Relaxed surfaces of PAlSeS3 (P-4)

Miller indices refer to the conventional cell with roughly a = 7.7 Å, c = 8.8 Å. A slab's termination, or an adsorbate's site, needn't be the most stable one. Unless it was free, the lattice is the bulk crystal's, which may come from another functional.

A (110) slab (8 Al, 8 P, 24 S and 8 Se atoms), relaxed in r2SCAN+rVV10 with the first 16 atoms held:
48
Lattice="8.8292 0 0 0 10.9335 0 0 0 24.8053" pbc="T T F"
P 0 0 10.971
Al 2.26 2.676 10.966
P 0 5.467 10.971
Al 2.26 8.257 10.976
S 7.717 9.687 12.148
S 1.112 1.177 12.218
Se 7.683 4.059 12.203
S 5.43 1.534 12.427
Se 1.147 6.698 12.379
S 3.302 3.977 12.496
S 5.527 6.991 12.46
S 3.399 9.478 12.505
Al 6.569 0.005 13.648
P 4.375 2.733 13.704
P 4.454 8.2 13.704
Al 6.569 5.462 13.761
S 3.176 4.033 6.866
S 5.444 7.174 6.91
S 3.158 9.683 6.888
S 5.635 1.712 6.999
P 4.293 8.562 7.929
P 4.356 3.016 7.973
Al 5.73 0.623 8.943
Al 5.582 6.119 8.879
S 3.508 1.537 9.337
S 3.386 7.106 9.29
S 5.547 3.99 9.402
S 5.594 9.412 9.36
Se 1.198 4.282 9.533
Se 7.706 6.924 9.719
S 1.138 9.783 9.703
S 7.763 1.301 9.771
S 3.313 1.407 14.877
S 3.408 6.884 14.916
S 5.447 3.91 15.006
S 5.559 9.381 14.964
Se 1.136 9.728 15.156
S 1.192 4.264 15.277
Se 7.715 1.281 15.424
S 7.832 6.594 15.378
Al 1.338 7.503 15.716
Al 1.328 2.133 15.784
P 8.743 5.147 16.709
P 8.678 10.598 16.82
S 1.162 6.487 17.689
S 7.604 4.078 17.802
Se 1.225 1.065 17.888
Se 7.48 9.425 18.007

A (001) slab (8 Al, 8 P, 24 S and 8 Se atoms), relaxed in r2SCAN+rVV10:
48
Lattice="7.7311 0 0 0 7.7311 0 0 0 31.4998" pbc="T T F"
P 4.274 0.98 7.334
S 5.777 7.369 7.381
S 6.688 3.728 7.554
S 1.064 3.91 7.597
S 2.493 0.154 7.887
Al 1.68 2.131 8.836
Al 5.984 5.491 8.787
S 3.977 5.528 9.886
Se 7.374 1.786 10.002
S 3.691 2.169 9.999
Se 0.271 5.899 9.992
P 3.881 3.896 11.139
P 7.683 7.707 11.206
S 2.161 3.898 12.261
S 5.58 3.871 12.286
Se 1.82 0.166 12.384
Se 5.827 7.551 12.404
Al 5.731 1.935 13.498
Al 1.964 5.806 13.504
S 0 2.137 14.573
S 7.698 5.598 14.573
S 3.802 1.759 14.689
S 3.88 5.982 14.704
P 7.712 3.868 15.673
P 3.841 0.009 15.774
S 5.953 3.834 16.742
S 1.73 3.912 16.759
S 5.572 0.024 16.871
S 2.112 7.722 16.876
Al 5.781 5.755 17.938
Al 1.909 1.988 17.953
Se 7.525 1.891 19.046
Se 0.14 5.898 19.061
S 3.845 2.139 19.164
S 3.874 5.558 19.182
P 7.678 0.034 20.241
P 3.872 3.84 20.307
Se 1.757 0.345 21.446
S 2.146 4.03 21.448
Se 5.871 7.448 21.456
S 5.505 3.744 21.559
Al 2.106 6.04 22.612
Al 5.464 1.736 22.659
S 0.129 5.226 23.56
S 3.7 1.035 23.891
S 3.883 6.66 23.852
S 7.34 1.944 24.069
P 0.953 3.445 24.114

A (210) slab (12 Al, 12 P, 36 S and 12 Se atoms), relaxed in r2SCAN+rVV10 with the first 26 atoms held:
72
Lattice="8.8292 0 0 0 17.2874 0 0 0 24.2924" pbc="T T F"
P 0 3.457 10.417
P 4.454 12.101 10.417
S 1.112 7.922 10.591
S 5.43 16.553 10.555
Se 7.683 1.733 11.141
S 3.399 10.51 11.152
Al 6.569 14.717 11.229
Al 2.26 6.103 11.304
S 3.302 1.562 11.393
S 7.717 10.199 11.424
S 5.527 12.855 11.98
P 4.375 0 12.146
Se 1.147 4.181 12.142
P 0 8.644 12.146
Se 1.147 13.107 12.15
S 5.527 4.433 12.312
S 7.717 7.089 12.868
S 3.302 15.725 12.9
Al 2.26 11.184 12.988
Al 6.569 2.571 13.063
S 3.399 6.778 13.141
Se 7.683 15.555 13.152
S 5.43 0.734 13.738
S 1.112 9.366 13.701
P 4.454 5.186 13.875
P 0 13.83 13.875
S 5.461 6.01 7.014
S 1.091 14.728 7.167
P 3.724 2.333 7.384
Se 8.193 9.828 7.442
S 3.237 0.341 7.509
S 3.299 8.562 7.476
S 7.629 17.167 7.725
P 4.422 7.272 8.299
P 8.73 15.789 8.485
Se 1.202 10.806 8.569
S 5.305 2.442 8.671
Se 1.16 2.621 8.671
Al 1.175 13.113 8.741
Al 5.568 4.668 8.796
S 5.556 11.477 8.83
S 7.743 14.07 9.317
S 3.44 5.557 9.382
Al 6.839 9.682 9.366
Al 2.281 0.673 9.557
Se 7.724 5.227 9.67
S 3.264 13.628 9.652
S 5.633 7.824 9.904
S 1.037 16.257 10.197
S 5.397 9.559 14.139
S 1.328 0.861 14.424
S 3.401 3.559 14.609
Al 6.611 7.799 14.736
Se 7.562 12.168 14.674
S 7.919 3.103 14.917
S 3.313 11.812 14.956
Al 2.532 16.287 14.976
S 5.562 5.89 15.442
Al 1.322 3.919 15.468
Se 1.006 6.292 15.529
Al 5.428 12.858 15.625
Se 1.174 14.438 15.621
P 4.28 10.089 15.832
S 5.479 15.052 15.786
P 0.03 1.393 15.972
S 3.179 8.715 16.616
S 7.698 0.103 16.746
S 3.906 16.054 16.733
Se 7.52 8.3 16.955
S 5.392 11.192 17.18
S 1.107 2.632 17.272
P 8.564 6.411 17.276

A (101) slab (8 Al, 8 P, 24 S and 8 Se atoms), relaxed in r2SCAN+rVV10 with the first 16 atoms held:
48
Lattice="7.7311 0 0 0 11.7356 0 0 0 25.5154" pbc="T T F"
P 3.866 4.841 10.691
Al 5.755 7.789 10.655
P 3.866 10.738 10.717
Al 5.762 1.947 10.784
S 3.921 4.481 12.704
S 3.915 10.446 12.739
Se 1.866 7.411 12.776
S 1.752 1.596 12.915
S 5.979 1.524 12.998
Se 5.865 7.247 12.964
Se 7.607 10.284 12.977
S 7.706 4.303 13.053
Al 1.976 5.194 13.619
P 0 8.192 13.625
Al 1.97 11.194 13.627
P 0 2.354 13.651
Se 6.011 1.078 6.486
S 6.212 7.051 6.592
Se 1.983 1.183 6.979
Se 7.435 4.171 7.073
S 1.877 7.159 7.155
S 7.523 9.917 7.225
P 7.64 1.982 7.407
P 7.693 7.892 7.505
Al 1.188 11.214 8.427
Al 1.133 5.476 8.466
S 0.018 7.279 9.644
Se 0.109 1.379 9.715
S 2.162 4.03 9.869
S 5.588 4.038 9.939
S 2.193 9.853 9.914
S 5.569 9.928 9.918
S 3.832 0.971 10.138
S 3.828 6.794 10.051
S 5.49 4.863 15.616
S 5.47 10.748 15.634
S 7.615 1.965 15.668
Al 5.485 2.668 15.785
S 2.064 4.712 15.803
Se 7.676 7.765 15.809
S 2.041 10.65 15.797
Al 5.45 8.559 15.893
S 3.619 1.7 16.313
S 3.574 7.539 16.291
P 3.792 5.457 16.721
P 3.776 11.347 16.731
S 3.836 5.022 18.581
S 3.798 10.884 18.587

A (001) slab (16 Al, 16 P, 48 S and 16 Se atoms), relaxed in r2SCAN+rVV10 with the first 48 atoms held:
96
Lattice="7.7311 0 0 0 15.4623 0 0 0 31.5783" pbc="T T F"
Se 1.866 0.124 12.383
S 2.152 3.816 12.418
S 5.579 3.915 12.418
Se 5.865 7.607 12.383
Se 1.866 7.856 12.383
S 2.152 11.547 12.418
S 5.579 11.646 12.418
Se 5.865 15.338 12.383
P 0 0 13.529
P 3.866 3.866 13.529
P 0 7.731 13.529
P 3.866 11.597 13.529
S 3.915 2.152 14.641
S 3.816 5.579 14.641
S 3.915 9.883 14.641
S 3.816 13.311 14.641
Se 7.607 1.866 14.676
Se 0.124 5.865 14.676
Se 7.607 9.597 14.676
Se 0.124 13.596 14.676
Al 1.97 1.976 15.789
Al 5.762 5.755 15.789
Al 1.97 9.708 15.789
Al 5.762 13.486 15.789
S 5.6 0.025 16.832
S 2.131 7.706 16.832
S 5.6 7.756 16.832
S 2.131 15.437 16.832
S 5.979 3.811 16.928
S 1.752 3.921 16.928
S 5.979 11.542 16.928
S 1.752 11.652 16.928
P 3.866 0 17.905
P 3.866 7.731 17.905
P 0 3.866 17.983
P 0 11.597 17.983
S 3.811 1.752 18.96
S 3.921 5.979 18.96
S 3.811 9.483 18.96
S 3.921 13.71 18.96
S 0.025 2.131 19.056
S 7.706 5.6 19.056
S 0.025 9.862 19.056
S 7.706 13.331 19.056
Al 5.755 1.97 20.099
Al 1.976 5.762 20.099
Al 5.755 9.701 20.099
Al 1.976 13.493 20.099
S 5.536 7.553 7.684
S 5.536 15.284 7.684
S 6.03 4.01 7.792
S 6.03 11.741 7.792
S 1.709 3.833 7.936
S 2.112 7.699 7.929
S 1.709 11.564 7.936
S 2.112 15.43 7.929
P 3.999 7.481 8.806
P 3.999 15.212 8.806
P 7.593 4.094 8.878
P 7.593 11.825 8.878
Al 1.886 1.897 8.963
Al 1.886 9.628 8.963
S 3.85 1.551 10.099
S 7.699 5.716 10.15
S 3.962 5.856 10.082
S 3.85 9.283 10.099
S 7.699 13.447 10.15
S 3.962 13.587 10.082
S 0.033 2.358 10.244
S 0.033 10.089 10.244
Al 1.984 5.759 11.164
Al 1.984 13.49 11.164
Al 5.757 1.968 11.295
Al 5.757 9.699 11.295
S 2.003 3.791 21.224
S 5.347 3.942 21.173
Se 6.158 7.624 21.227
S 2.003 11.522 21.224
S 5.347 11.673 21.173
Se 6.158 15.355 21.227
Se 1.999 0.104 21.287
Se 1.999 7.835 21.287
P 3.603 3.688 22.52
P 3.603 11.419 22.52
Al 5.793 5.675 22.629
Al 5.793 13.406 22.629
P 0.267 0.162 22.678
P 0.267 7.893 22.678
S 3.733 2.104 23.572
S 3.819 5.481 23.566
S 3.733 9.835 23.572
S 3.819 13.212 23.566
Se 0.077 5.894 23.737
Se 0.077 13.625 23.737
Se 0.121 1.831 23.871
Se 0.121 9.562 23.871

A (110) slab (12 Al, 12 P, 36 S and 12 Se atoms), relaxed in r2SCAN+rVV10 with the first 32 atoms held:
72
Lattice="8.8292 0 0 0 10.9335 0 0 0 30.2721" pbc="T T F"
S 7.717 9.687 12.148
S 1.112 1.177 12.218
Se 7.683 4.059 12.203
S 5.43 1.534 12.427
Se 1.147 6.698 12.379
S 3.302 3.977 12.496
S 5.527 6.991 12.46
S 3.399 9.478 12.505
Al 6.569 0.005 13.648
P 4.375 2.733 13.704
P 4.454 8.2 13.704
Al 6.569 5.462 13.761
S 3.302 1.489 14.913
S 3.399 6.922 14.904
S 5.527 9.409 14.949
S 5.43 3.933 14.982
Se 1.147 9.702 15.03
Se 7.683 1.407 15.206
S 1.112 4.29 15.191
S 7.717 6.714 15.261
P 0 0 16.438
Al 2.26 2.79 16.443
P 0 5.467 16.438
Al 2.26 8.143 16.433
S 7.717 4.22 17.615
S 1.112 6.644 17.685
Se 7.683 9.526 17.669
Se 1.147 1.231 17.845
S 5.527 1.524 17.927
S 5.43 7 17.893
S 3.399 4.011 17.971
S 3.302 9.444 17.962
S 3.195 4.04 6.828
S 5.431 7.174 6.876
S 3.155 9.69 6.861
S 5.652 1.715 6.964
P 4.371 3.019 7.934
P 4.287 8.563 7.897
Al 5.566 6.12 8.849
Al 5.73 0.62 8.906
S 3.515 1.53 9.294
S 3.378 7.108 9.26
S 5.592 9.411 9.327
S 5.545 3.992 9.377
Se 1.182 4.264 9.521
Se 7.682 6.935 9.704
S 1.112 9.777 9.697
S 7.74 1.319 9.768
Al 2.295 2.657 10.936
P 8.798 5.47 10.941
P 8.8 0.013 10.955
Al 2.273 8.251 10.96
Al 6.606 5.49 19.145
P 4.425 2.725 19.191
P 4.342 8.188 19.192
Al 6.59 0.001 19.255
S 3.281 6.859 20.349
S 3.39 1.407 20.399
S 5.541 3.924 20.437
S 5.426 9.379 20.484
Se 1.122 4.264 20.642
S 1.192 9.733 20.778
S 7.835 1.131 20.876
Se 7.714 6.758 20.933
Al 1.329 2.04 21.207
Al 1.318 7.603 21.287
P 8.75 10.619 22.212
P 8.68 5.13 22.322
S 1.167 1.03 23.185
S 7.612 9.552 23.307
Se 1.23 6.528 23.39
Se 7.48 3.958 23.507
